Relaxed structures: PbPd on amorphous Al2O3

The learned potential PET-MAD made the oxide and the electrode by melting and quenching. DFT then relaxed the atoms toward forces of 0.1 eV/Å.

A periodic stack of oxide and electrode (Al58O87Pb27Pd27), relaxed in r2SCAN:
199
Lattice="10.5 0 0 0 10.5 0 0 0 27.0778" pbc="T T T"
Al 9.743 2.957 0.356
O 1.772 5.568 0.471
O 6.776 5.307 0.619
Al 0.124 5.978 0.638
O 1.033 2.844 0.991
O 4.143 1.309 1.129
O 3.972 4.213 1.142
O 8.945 1.514 1.155
O 6.386 2.821 1.312
O 9.696 4.567 1.264
O 2.331 9.193 1.297
Al 4.758 9.999 1.416
O 6.542 10.325 1.371
Al 9.815 10.475 1.53
Al 7.268 1.367 1.714
Al 7.133 8.622 1.695
O 0.129 7.322 1.849
Al 4.722 2.784 1.943
Al 2.682 5.178 1.891
O 5.351 8.231 1.869
O 0.732 0.659 2.24
O 8.812 9.234 2.333
Al 6.832 5.513 2.386
Al 1.679 7.973 2.386
O 2.952 6.803 2.627
O 7.65 7.08 2.579
Al 1.208 2.506 2.722
Al 2.291 10.478 2.83
Al 9.416 4.341 3.007
Al 9.286 7.531 3.124
O 4.059 10.131 3.105
O 7.7 4.208 3.216
O 1.96 4.271 3.243
Al 4.598 7.273 3.166
O 5.338 5.672 3.296
O 7.307 1.47 3.431
O 2.456 1.619 3.597
O 10.193 2.887 3.606
O 5.155 3.042 3.635
O 9.728 5.836 3.734
O 1.449 9.115 3.743
Al 6.945 3.031 4.347
Al 4.718 4.426 4.731
O 4.727 8.139 4.694
O 9.738 7.956 4.836
Al 4.747 9.925 4.763
O 9.555 0.208 4.861
Al 7.786 0.567 4.871
Al 2.161 4.792 5.049
Al 9.94 1.961 5.13
Al 0.243 9.364 5.112
O 3.62 5.821 5.209
Al 2.656 1.828 5.346
O 6.351 10.278 5.283
O 8.225 2.257 5.521
O 3.288 3.451 5.502
Al 9.839 6.229 5.466
O 6.239 4.143 5.606
O 3.485 0.289 5.763
O 0.986 2.057 5.9
O 0.847 5.491 5.867
Al 4.375 7.158 6.155
O 8.483 5.815 6.398
O 1.039 9.558 6.594
Al 6.939 5.232 6.869
O 5.657 6.408 7.037
O 3.507 8.264 7.136
Al 2.671 9.779 7.116
Pb 0.726 2.191 8.386
Pb 5.104 2.564 8.439
Pb 1.709 6.493 8.587
Pd 3.043 0.771 9.127
Pd 7.207 4.202 9.263
Pb 8.322 6.805 9.313
Pd 2.739 3.858 9.355
Pb 4.832 5.844 9.45
Pb 8.171 1.505 9.484
Pb 5.541 9.966 9.461
Pb 0.76 9.967 10.001
Pd 3.118 8.437 10.182
Pb 10.456 4.557 10.48
Pd 8.532 9.255 10.546
Pd 0.195 7.365 10.802
Pd 6.206 7.735 11.025
Pd 5.706 2.566 11.275
Pd 2.419 5.821 11.543
Pd 4.078 0.192 11.825
Pd 8.574 3.004 11.849
Pb 2.949 2.827 11.86
Pb 6.829 5.122 12.022
Pd 9.93 0.584 12.174
Pb 7.069 0.341 12.336
Pd 1.655 9.069 12.529
Pb 4.049 7.732 12.739
Pd 9.559 5.469 12.939
Pb 9.454 8.211 13.161
Pd 0.595 3.162 13.266
Pd 4.389 4.693 13.427
Pd 6.499 8.565 13.857
Pb 1.281 0.626 14.243
Pb 4.964 1.894 14.198
Pb 1.693 5.634 14.289
Pb 8.775 2.54 14.624
Pd 3.962 9.815 14.701
Pd 8.582 10.312 14.796
Pb 6.858 6.068 15.099
Pd 2.678 3.056 15.32
Pd 4.1 6.941 15.385
Pd 1.477 8.354 15.386
Pd 9.635 4.95 15.638
Pd 8.896 7.686 15.823
Pd 5.337 4.062 16.09
Pd 6.799 1.578 16.2
Pb 6.403 9.255 16.52
Pd 2.094 0.538 16.768
Pb 0.61 2.954 17.168
Pb 9.94 10.109 17.186
Pb 3.138 5.174 17.297
Pb 0.42 6.723 17.418
Pb 3.315 8.66 17.49
Pb 4.384 1.808 17.558
Pb 7.681 3.986 17.58
O 2.154 3.31 19.794
O 3.461 8.119 20.26
O 6.824 4.503 20.443
O 6.51 9.614 20.533
Al 8.399 3.789 20.575
O 7.977 2.013 20.729
Al 2.217 4.791 20.685
O 9.101 7.718 20.66
Al 1.359 2.173 20.814
O 10.222 3.014 20.866
O 1.295 6.353 20.877
O 5.984 7.193 20.916
Al 4.941 8.709 20.905
Al 7.511 8.163 21.047
O 0.408 0.628 21.095
O 3.856 5.125 21.242
Al 5.606 5.458 21.17
Al 6.882 0.718 21.284
Al 10.111 6.641 21.533
O 9.274 5.068 21.649
Al 2.526 7.529 21.594
Al 9.421 1.447 21.66
O 5.523 1.388 22.018
O 2.499 1.388 22.101
O 8.352 0.096 22.249
O 1.483 8.743 22.349
O 1.636 4.206 22.385
O 4.381 9.385 22.388
Al 1.412 10.497 22.406
Al 10.365 3.969 22.608
O 7.467 8.122 22.849
Al 4.079 1.667 22.88
O 5.963 5.424 22.99
O 3.075 6.713 23.09
O 9.867 2.335 23.157
Al 3.15 4.86 23.158
O 4.262 3.39 23.332
O 10.35 6.921 23.366
Al 6.427 6.985 23.684
Al 8.163 9.585 23.677
Al 5.866 3.889 23.92
O 7.252 2.789 23.98
Al 0.716 8.431 23.985
Al 4.949 9.626 23.984
O 0.637 10.293 24.005
O 9.698 4.51 24.263
O 6.608 10.131 24.338
O 4.153 0.695 24.426
O 5.09 7.88 24.449
Al 9.067 2.845 24.693
Al 9.29 6.156 24.656
O 9.317 8.713 24.717
Al 7.013 1.246 24.876
O 3.027 5.196 24.927
Al 3.511 6.963 24.908
O 8.729 0.87 24.997
O 7.475 6.403 25.007
O 2.135 8.231 25.302
Al 10.42 0.433 25.531
O 5.585 4.257 25.637
O 0.081 2.307 25.853
O 3.289 2.756 26.119
O 6.039 1.76 26.179
O 1.675 0.459 26.314
Al 4.346 1.234 26.255
O 8.375 3.354 26.334
O 9.846 6.72 26.302
Al 3.906 4.592 26.352
O 4.547 6.454 26.433
Al 9.038 8.338 26.418
Al 6.355 6.595 26.541
Al 1.73 2.2 26.601
Al 2.519 9.443 26.62
O 4.234 9.894 26.682
Al 6.711 3.601 26.844
O 9.938 9.774 26.959
O 7.42 8.036 27.071

A periodic stack of oxide and electrode (Al58O87Pb27Pd27), relaxed in r2SCAN:
199
Lattice="10.5 0 0 0 10.5 0 0 0 28.1147" pbc="T T T"
O 6.621 3.479 0.167
Al 3.255 5.993 0.168
Al 0.771 0.611 0.337
O 9.369 4.653 0.294
O 6.658 5.963 0.396
O 4.458 1.44 0.543
Al 6.238 1.796 0.462
O 3.902 4.258 0.49
Al 3.979 10.209 0.743
O 2.154 9.974 0.767
Al 3.256 2.698 0.884
O 1.493 6.049 0.851
Al 7.706 4.667 1.008
Al 1.523 7.994 0.98
Al 6.083 7.599 1.085
O 10.22 8.325 1.167
Al 0.038 5.33 1.461
O 4.431 6.782 1.455
O 5.368 9.471 1.579
O 0.087 1.237 1.826
O 6.656 1.432 2.119
O 9.337 6.271 2.357
O 8.5 9.81 2.447
O 7.06 7.685 2.536
O 2.737 2.456 2.578
O 0.633 4.169 2.621
O 2.296 7.866 2.6
Al 6.727 10.182 2.618
O 7.793 4.173 2.68
Al 8.912 8.044 2.686
Al 0.959 2.456 2.811
Al 3.689 6.686 3.087
Al 9.647 0.485 3.293
Al 7.061 2.73 3.485
O 3.078 5.097 3.617
Al 8.48 5.54 3.8
O 8.31 1.498 3.974
O 5.308 3.025 3.999
Al 1.459 8.42 4.028
Al 3.485 3.292 4.09
O 0.068 9.506 4.117
O 0.34 1.603 4.189
Al 1.217 5.031 4.234
O 6.35 9.604 4.226
Al 6.553 7.697 4.346
O 4.651 7.447 4.423
O 8.653 7.496 4.415
O 6.821 5.877 4.561
O 9.896 4.95 4.722
O 1.29 6.802 4.767
O 2.651 9.336 4.918
O 1.828 3.505 5.03
O 7.504 3.382 5.298
O 3.778 1.844 5.5
Al 8.342 1.794 5.788
Al 0.801 2.218 5.762
Al 5.442 2.554 5.816
Al 3.802 8.228 5.809
Al 3.126 0.271 5.9
Al 6.794 4.872 6.015
Al 10.491 9.898 5.988
Al 6.324 9.957 5.968
O 9.03 0.223 6.202
O 6.573 1.201 6.216
Al 8.606 7.49 6.213
O 7.003 8.29 6.239
O 1.388 0.599 6.376
O 4.573 9.747 6.406
O 9.806 2.843 6.5
Al 9.72 4.644 6.476
Al 1.184 6.935 6.631
O 10.275 8.193 6.603
O 5.424 4.07 6.684
O 8.271 5.731 6.748
O 2.779 7.479 6.944
O 0.557 5.446 7.172
Pb 1.721 1.053 9.803
Pb 4.757 0.897 9.935
Pb 6.122 4.742 9.931
Pb 0.832 8.433 10.027
Pb 2.997 5.585 10.29
Pb 7.987 0.69 10.747
Pb 9.768 5.709 10.722
Pd 8.337 3.419 10.885
Pb 5.747 7.985 11.034
Pd 8.672 8.492 10.959
Pd 3.189 9.15 11.318
Pd 3.102 3.019 11.362
Pd 5.84 2.656 11.75
Pb 0.169 2.595 12.091
Pd 0.516 10.318 12.223
Pd 4.801 5.289 12.434
Pd 7.513 6.453 12.516
Pd 5.632 10.354 12.482
Pd 0.433 7.504 12.622
Pd 1.583 4.981 12.712
Pb 3.039 0.771 13.111
Pd 7.738 1.274 13.499
Pd 7.896 3.946 13.497
Pb 3.191 7.333 13.458
Pb 8.286 9.038 13.591
Pb 5.421 3.345 14.335
Pb 9.593 5.73 14.419
Pd 10.327 1.361 14.645
Pb 0.725 9.125 14.866
Pb 1.72 3.472 15.096
Pb 6.268 6.886 15.153
Pb 5.442 0.108 15.278
Pd 3.941 5.381 15.533
Pd 1.397 6.346 15.596
Pd 2.312 0.514 15.896
Pd 8.213 10.393 16.018
Pb 8.37 2.662 16.083
Pd 3.5 8.242 16.135
Pd 9.242 7.767 16.351
Pd 4.019 2.522 16.476
Pd 6.138 4.362 17.096
Pd 10.031 4.721 17.194
Pd 6.171 8.768 17.314
Pd 0.107 10.229 17.436
Pd 2.361 4.587 17.69
Pd 6.352 1.378 17.762
Pb 1.096 7.634 17.987
Pb 0.932 2.284 18.08
Pb 7.8 6.391 18.2
Pb 4.437 6.471 18.159
Pb 3.913 10.353 18.178
Pb 8.259 9.884 18.765
Pb 4.475 3.122 19.129
Pb 7.961 3.382 19.131
O 0.833 2.415 20.678
O 3.861 8.525 20.864
O 6.834 6.895 21.213
O 1.977 4.996 21.437
O 0.983 9.849 21.424
Al 0.218 1.015 21.473
O 6.351 3.478 21.637
Al 5.212 7.701 21.58
O 9.916 7.271 21.823
Al 2.513 9.049 21.783
Al 6.333 5.186 21.858
O 9.256 0.212 21.977
O 4.705 5.916 21.961
Al 0.87 6.234 22.011
Al 1.023 3.434 22.156
Al 8.181 7.049 22.358
Al 9.949 9.127 22.387
Al 3.478 4.699 22.522
O 2.001 7.496 22.588
O 7.06 0.876 22.826
O 5.665 8.913 22.822
O 2.616 3.116 22.893
O 10.417 2.127 22.988
Al 6.144 2.392 23.087
O 0.255 4.942 23.148
O 7.511 5.625 23.233
O 8.346 8.567 23.186
O 2.914 10.002 23.271
Al 8.721 1.487 23.373
O 4.873 3.72 23.695
Al 7.2 9.819 23.688
O 4.769 1.162 23.902
O 7.691 2.932 24.02
O 0.277 9.382 23.975
Al 4.622 9.803 23.956
Al 3.551 2.373 24.191
O 3.253 5.533 24.155
Al 2.631 7.126 24.187
Al 1.636 10.432 24.426
Al 7.591 4.551 24.662
O 8.568 0.365 24.834
Al 0.263 5.287 24.848
O 3.738 8.274 24.923
O 2.018 1.522 25.01
O 1.05 6.878 25.029
O 6.116 9.644 25.126
Al 4.454 4.737 25.238
O 9.104 5.013 25.494
Al 0.258 8.422 25.47
O 3.555 3.272 25.809
O 6.212 4.677 25.803
O 1.647 9.506 25.999
O 0.884 4.175 26.13
Al 1.945 2.758 26.276
Al 8.663 0.908 26.493
O 9.522 7.966 26.506
Al 3.163 8.736 26.509
O 9.416 2.38 26.763
Al 9.716 4.007 26.82
O 4.257 5.798 26.771
Al 6.239 9.699 26.849
O 4.484 9.636 27.236
O 7.003 0.767 27.315
Al 5.595 4.837 27.557
O 9.784 10.443 27.594
O 2.643 7.662 27.735
O 1.823 2.101 27.946
O 7.215 8.623 27.944
Al 9.091 8.792 27.928

A periodic stack of oxide and electrode (Al58O87Pb27Pd27), relaxed in r2SCAN:
199
Lattice="10.5 0 0 0 10.5 0 0 0 27.925" pbc="T T T"
O 4.809 5.558 0.046
O 5.468 2.617 0.062
O 6.766 0.066 0.24
O 0.529 7.581 0.208
O 7.629 4.326 0.286
Al 6.655 8.854 0.425
Al 5.945 4.295 0.545
O 1.251 1.879 0.661
Al 1.458 3.643 0.846
O 8.358 8.352 0.851
Al 3.292 5.544 0.989
Al 6.556 1.521 1.076
O 1.338 9.78 1.204
O 5.225 8.579 1.372
Al 8.766 3.786 1.457
O 8.243 2.035 1.675
O 3.058 3.885 1.679
O 0.019 4.165 1.733
O 2.528 6.81 1.948
Al 1.142 8.062 1.933
Al 1.645 0.794 2.058
O 5.63 4.314 2.346
O 5.573 1.682 2.564
O 10.096 7.161 2.631
O 6.934 7.071 2.737
Al 8.5 7.972 2.669
O 3.151 1.257 2.806
Al 4.194 3.038 2.775
Al 8.938 0.917 2.87
O 8.481 4.821 2.856
Al 5.404 7.985 2.973
O 0.213 0.912 3.068
O 8.344 9.75 3.132
Al 6.831 5.35 3.192
Al 10.209 5.42 3.236
Al 4.637 0.519 3.506
O 1.737 8.397 3.716
O 4.495 6.681 3.759
Al 2.676 6.792 3.775
O 1.359 5.544 4.005
O 5.208 9.429 4.034
O 3.644 3.59 4.422
O 8.739 1.506 4.508
O 8.397 7.808 4.758
Al 0.22 1.044 4.87
O 6.909 5.368 4.92
Al 8.405 9.533 4.957
O 4.633 1.26 5.085
O 0.697 2.711 5.1
O 9.702 5.273 5.136
Al 1.028 8.993 5.287
O 10.031 9.975 5.366
O 1.819 0.155 5.471
Al 2.209 3.485 5.579
Al 4.659 6.396 5.637
O 2.907 6.592 5.62
Al 8.309 6.319 5.66
Al 4.699 2.971 5.815
Al 1.176 6.114 5.795
Al 5.552 9.391 5.939
O 7.171 10.376 5.944
Al 7.804 1.679 6.006
Al 10.113 3.783 6.12
O 5.713 7.676 6.114
Al 3.321 0.705 6.222
O 6.451 2.817 6.194
O 0.533 7.634 6.221
O 4.925 4.781 6.442
Al 6.687 4.568 6.525
O 1.2 4.557 6.634
O 3.168 2.444 6.683
O 9.022 2.656 6.819
O 4.243 9.956 6.928
O 7.944 5.551 7.201
Pb 2.381 8.404 9.058
Pb 9.055 8.992 9.439
Pb 5.695 8.114 9.871
Pb 4.945 1.397 10.029
Pb 7.467 5.307 10.106
Pb 8.291 1.412 10.166
Pb 1.179 4.73 10.327
Pb 1.179 0.353 10.422
Pd 0.217 7.475 10.92
Pd 3.787 9.651 11.163
Pd 2.839 6.835 11.372
Pb 4.304 4.506 11.543
Pd 10.464 2.572 11.708
Pd 7.99 7.617 11.714
Pd 2.749 2.145 11.824
Pd 6.601 10.128 11.756
Pd 9.527 5.255 11.972
Pd 7.75 3.211 12.123
Pd 9.479 10.068 12.189
Pd 5.342 7.644 12.597
Pd 5.395 2.031 12.747
Pd 1.662 9.016 12.731
Pd 1.669 4.576 13.146
Pb 6.763 5.429 13.487
Pb 10.133 7.407 13.695
Pb 0.973 0.913 13.847
Pb 4.277 10.12 13.8
Pb 7.911 1.145 13.996
Pb 3.081 6.93 14.165
Pb 9.668 3.912 14.423
Pb 3.846 3.414 14.603
Pb 7.093 8.531 14.654
Pd 9.627 9.819 15.236
Pd 2.149 9.344 15.586
Pd 5.645 1.198 15.677
Pd 1.455 2.788 15.691
Pd 6.472 3.692 15.701
Pd 8.187 5.915 15.895
Pd 5.324 6.28 15.873
Pd 2.525 5.314 16.298
Pd 0.339 7.321 16.305
Pd 5.069 9.072 16.494
Pd 9.344 1.907 16.582
Pd 10.488 4.708 16.995
Pb 3.296 0.929 17.052
Pd 8.27 8.239 17.222
Pb 7.246 0.234 17.734
Pb 2.947 7.657 17.711
Pb 4.633 4.186 17.788
Pb 0.173 9.86 17.809
Pb 8.014 3.904 18.034
Pb 0.86 2.577 18.486
Pb 6.217 6.9 18.479
Pb 9.825 6.615 18.835
O 4.323 7.822 20.817
O 9.798 3.132 21.019
O 2.689 5.155 20.984
O 6.082 10.396 20.955
Al 3.016 6.801 21.291
O 1.431 7.712 21.426
O 6.872 2.897 21.587
Al 8.428 3.884 21.625
Al 4.909 9.278 21.56
O 1.763 2.364 21.674
O 8.472 5.72 21.67
Al 9.924 6.971 21.712
O 3.32 10.24 21.657
O 0.52 0.11 21.86
Al 6.983 1.044 21.854
Al 1.768 9.383 21.918
Al 0.034 1.912 22.018
Al 2.613 3.857 22.048
O 4.136 2.802 22.058
O 9.108 8.425 22.125
O 8.702 0.954 22.196
Al 3.087 1.355 22.296
Al 5.575 3.653 22.529
O 5.712 5.439 22.629
Al 9.521 9.974 22.641
Al 7.429 5.716 23.1
O 3.262 6.766 23.128
O 5.289 8.71 23.273
O 0.067 6.468 23.373
O 6.24 0.818 23.474
O 8.137 4.087 23.482
Al 4.991 6.904 23.659
O 1.707 8.992 23.662
O 0.137 2.598 23.754
Al 1.687 7.238 23.769
O 2.599 3.983 23.886
O 2.497 1.066 23.952
O 5.523 3.417 24.347
O 6.962 6.873 24.287
O 9.974 10.245 24.359
Al 9.255 3.273 24.636
Al 5.679 9.906 24.665
Al 1.268 10.374 24.744
Al 6.444 1.963 24.797
Al 1.783 2.527 24.775
Al 4.015 4.229 24.993
Al 10.167 6.168 25.119
O 8.188 1.909 25.309
O 4.572 5.937 25.254
O 7.433 9.579 25.29
O 1.343 6.678 25.453
Al 8.841 0.204 25.636
O 9.816 4.576 25.612
Al 7.541 7.833 25.602
O 5.369 0.957 25.738
O 4.659 8.835 25.765
O 0.972 1.406 25.916
O 9.213 7.463 26.029
O 3.327 2.992 26.074
O 1.7 9.514 26.261
Al 4.842 6.972 26.721
Al 3.347 9.296 26.842
Al 4.293 1.722 26.902
O 6.503 7.591 27.012
Al 1.689 6.756 27.139
O 9.763 10.181 27.101
Al 1.139 0.388 27.402
O 3.254 7.544 27.364
O 3.33 0.419 27.545
Al 9.631 8.445 27.55
O 1.932 5.118 27.785

A periodic stack of oxide and electrode (Al58O87Pb27Pd27), relaxed in r2SCAN:
199
Lattice="10.5 0 0 0 10.5 0 0 0 28.5798" pbc="T T T"
Al 3.523 1.744 0.216
O 4.434 3.281 0.232
Al 9.064 5.807 0.413
Al 1.847 5.998 0.415
O 5.474 7.999 0.393
O 4.879 0.419 0.517
Al 4.224 9.287 0.636
Al 6.096 3.662 0.739
O 8.452 4.101 0.697
Al 9.598 10.082 0.711
Al 6.592 0.46 0.929
O 6.975 2.155 0.933
O 0.199 5.547 0.93
O 9.639 1.309 0.989
O 7.982 6.948 0.977
O 0.973 10.043 0.973
O 2.046 7.599 1.168
Al 1.014 1.312 1.48
O 5.618 5.261 1.579
Al 6.398 6.913 1.551
Al 8.688 2.599 1.755
O 2.837 1.759 2.013
O 2.364 5.01 1.963
O 9.256 9.202 2.181
O 3.779 9.37 2.346
O 0.125 2.997 2.433
Al 0.664 4.696 2.474
Al 4.031 5.194 2.48
O 6.581 10.166 2.577
Al 2.699 8.012 2.757
O 4.018 6.83 3.167
O 6.684 7.585 3.196
Al 7.823 8.998 3.21
O 0.637 0.605 3.273
O 7.877 2.546 3.285
Al 0.005 9.473 3.447
Al 3.473 2.413 3.515
Al 4.974 10.13 3.505
O 4.383 3.973 3.686
O 1.345 8.344 3.836
O 4.912 1.373 3.875
O 10.434 5.243 3.899
Al 0.454 2.166 4.019
Al 6.677 1.92 4.366
O 2.006 2.97 4.447
Al 5.302 7.387 4.354
O 9.059 9.08 4.524
O 4.88 8.978 4.765
O 7.302 0.617 5.305
O 9.995 1.852 5.404
Al 5 4.329 5.405
O 5.662 6 5.378
O 2.185 6.151 5.417
Al 10.006 5.462 5.546
O 6.34 3.196 5.578
Al 1.398 7.687 5.588
Al 2.156 4.431 5.713
O 8.377 5.049 6.031
O 10.224 7.159 6.037
Al 8.695 0.89 6.228
Al 9.004 8.46 6.2
O 3.659 3.971 6.38
O 0.521 4.225 6.476
O 1.56 9.139 6.499
Al 7.018 6.148 6.606
O 7.509 7.761 6.618
Al 7.504 3.688 6.843
Al 10.41 2.646 6.975
O 9.465 9.986 7.019
O 8.619 2.417 7.328
O 0.86 1.414 7.668
O 6.569 4.871 7.733
Al 0.741 10.141 7.676
Pb 3.953 9.38 8.638
Pb 4.373 4.766 9.191
Pb 1.747 6.846 9.157
Pb 2.426 1.659 9.662
Pd 1.468 9.507 10.029
Pb 9.299 9.261 10.323
Pd 4.277 7.379 10.388
Pb 10.458 4.238 10.848
Pb 6.983 7.326 10.793
Pb 5.915 0.452 10.889
Pd 4.334 2.735 11.41
Pd 0.215 6.942 11.505
Pd 2.663 5.071 11.598
Pd 0.537 1.601 11.671
Pd 5.477 5.191 11.709
Pd 3.029 0.172 12.12
Pd 8.411 0.642 12.221
Pd 8.401 5.466 12.429
Pb 2.605 7.756 12.483
Pd 5.201 8.954 12.646
Pb 6.907 3.105 12.653
Pd 8.654 8.323 12.941
Pb 0.456 9.927 13.348
Pb 2.562 2.711 13.502
Pd 0.632 4.982 13.547
Pd 5.03 1.271 13.841
Pb 9.723 2.636 14.096
Pb 5.948 6.487 14.104
Pb 7.09 10.077 14.419
Pd 4.725 3.93 14.906
Pb 9.453 6.637 14.945
Pb 3.599 9.662 15.091
Pd 7.624 4.389 15.19
Pb 2.762 6.016 15.217
Pd 1.103 0.936 15.697
Pd 9.381 9.686 15.764
Pd 1.899 3.594 16.017
Pd 7.22 7.894 16.168
Pb 6.344 2.175 16.343
Pd 3.647 1.553 16.655
Pd 9.09 1.906 16.695
Pd 10.079 4.707 16.714
Pd 5.472 5.795 16.835
Pd 5.65 10.029 17.057
Pd 3.551 7.8 17.208
Pb 1.066 9.248 17.37
Pd 9.473 7.468 17.645
Pb 3.86 3.911 18.08
Pb 7.739 4.773 18.09
Pb 0.849 2.338 18.274
Pb 1.464 6.071 18.299
Pb 8.297 10.175 18.326
Pb 6.009 7.779 18.771
Pb 3.6 10.352 18.866
O 8.93 5.884 20.283
Al 9.61 7.255 21.145
O 0.273 8.522 21.177
Al 9.637 4.685 21.317
O 0.054 3.161 21.485
O 3.245 4.08 21.576
O 8.494 0.821 22.031
O 0.161 5.925 22.034
O 8.23 8.077 22.02
Al 1.866 3.075 22.057
O 6.045 6.058 22.12
O 1.984 1.371 22.249
O 8.299 3.943 22.32
Al 4.462 5.097 22.326
Al 9.22 2.315 22.409
Al 0.971 8.897 22.68
Al 8.572 9.741 22.708
O 3.314 6.348 22.895
Al 6.776 7.554 23.047
O 2.628 9.416 22.98
Al 7.03 4.913 23.078
Al 1.591 5.826 23.052
Al 3.024 0.691 23.432
O 5.533 4.036 23.467
O 1.49 4.095 23.566
O 10.185 9.749 23.564
O 5.176 8.126 23.683
O 1.276 7.438 23.833
Al 3.382 7.951 23.77
O 7.258 9.383 23.868
O 3.466 2.346 24.135
O 9.485 2.342 24.17
O 7.57 6.255 24.202
O 4.228 0.012 24.585
Al 5.703 9.555 24.641
Al 5.104 2.792 24.713
Al 2.601 3.804 25.02
O 6.57 1.897 25.066
Al 10.25 3.616 25.213
O 10.074 5.4 25.15
Al 10.31 9.702 25.313
Al 8.258 1.672 25.361
O 2.275 5.626 25.407
Al 0.778 6.739 25.519
O 3.161 8.194 25.541
O 9.887 7.94 25.572
Al 8.623 6.598 25.673
O 8.827 0.046 25.933
O 1.261 2.965 25.908
O 4.205 3.811 25.903
O 1.256 10.491 25.939
Al 3.608 9.889 26.293
O 8.91 2.99 26.414
O 5.41 9.323 26.415
Al 3.141 6.702 26.587
O 7.528 7.823 26.607
O 4.942 6.399 26.7
Al 1.723 1.488 26.788
O 3.444 1.093 26.983
Al 8.422 9.241 27.143
O 8.761 5.64 27.244
Al 5.865 7.788 27.174
O 1.388 7.129 27.304
Al 4.62 4.62 27.394
Al 8.089 4.042 27.493
O 6.381 4.242 27.639
O 10.015 9.008 27.912
O 3.057 9.152 27.919
O 3.152 5.475 27.987
Al 1.333 8.708 28.394
O 1.665 1.935 28.481
O 7.786 10.075 28.565
